Relaxed point defects in Zr2GaC (P63/mmc)

Each is one defect in a periodic cell, named by the atoms that it adds and removes. Nearby atoms may have rearranged, and its site needn't be the most stable one. Unless it was free, the lattice is the bulk crystal's, which may come from another functional.

One interstitial Ni atom (C18Ga18NiZr36), relaxed in r2SCAN with the lattice free:
73
Lattice="5.0041 8.6673 0 5.0041 -8.6673 0 0 0 -14.1655" pbc="T T T"
C 5.006 2.888 -14.083
Zr 5.006 -4.827 -12.921
Zr 3.329 -1.922 -12.921
Zr 6.683 -1.922 -12.921
Zr 5.006 0.944 -12.866
Zr 1.656 0.954 -12.932
Zr 8.355 0.954 -12.932
Zr 3.322 3.86 -12.866
Zr 6.689 3.86 -12.866
Zr 5.006 6.755 -12.932
Ga 5.006 -6.763 -10.631
Ga 3.405 -3.814 -10.631
Ga 6.606 -3.814 -10.631
Ga 1.652 -0.954 -10.631
Ga 5.006 -1.042 -10.631
Ga 8.36 -0.954 -10.631
Ga 3.252 1.875 -10.631
Ga 6.76 1.875 -10.631
Ga 5.006 4.913 -10.631
Zr 5.006 0.944 -8.397
Zr 3.322 3.86 -8.397
Zr 6.689 3.86 -8.397
Zr 5.006 -4.827 -8.342
Zr 3.329 -1.922 -8.342
Zr 6.683 -1.922 -8.342
Zr 1.656 0.954 -8.33
Zr 8.355 0.954 -8.33
Zr 5.006 6.755 -8.33
C 5.006 2.888 -7.18
C 3.34 -5.778 -7.094
C 6.671 -5.778 -7.094
C 1.672 -2.889 -7.094
C 5.006 -2.89 -7.09
C 8.339 -2.889 -7.094
C 0.002 -0.001 -7.067
C 3.338 -0.004 -7.094
C 6.673 -0.004 -7.094
Zr 3.372 1.945 -5.879
Zr 6.64 1.945 -5.879
Zr 5.006 4.775 -5.879
Zr 5.006 -6.757 -5.773
Zr 3.326 -3.86 -5.832
Zr 6.685 -3.86 -5.832
Zr 1.657 -0.957 -5.773
Zr 5.006 -0.951 -5.832
Zr 8.354 -0.957 -5.773
Ga 5.006 -4.664 -3.549
Ga 3.469 -2.003 -3.549
Ga 6.542 -2.003 -3.549
Ni 0.002 -0.001 -3.549
Ga 5.006 0.991 -3.549
Ga 2.003 1.155 -3.549
Ga 8.008 1.155 -3.549
Ga 3.363 3.837 -3.549
Ga 6.649 3.837 -3.549
Ga 5.006 6.355 -3.549
Zr 5.006 -6.757 -1.325
Zr 3.326 -3.86 -1.265
Zr 6.685 -3.86 -1.265
Zr 1.657 -0.957 -1.325
Zr 5.006 -0.951 -1.265
Zr 8.354 -0.957 -1.325
Zr 3.372 1.945 -1.218
Zr 6.64 1.945 -1.218
Zr 5.006 4.775 -1.218
C 3.34 -5.778 -0.003
C 6.671 -5.778 -0.003
C 1.672 -2.889 -0.003
C 5.006 -2.89 -0.007
C 8.339 -2.889 -0.003
C 0.002 -0.001 -0.03
C 3.338 -0.004 -0.003
C 6.673 -0.004 -0.003
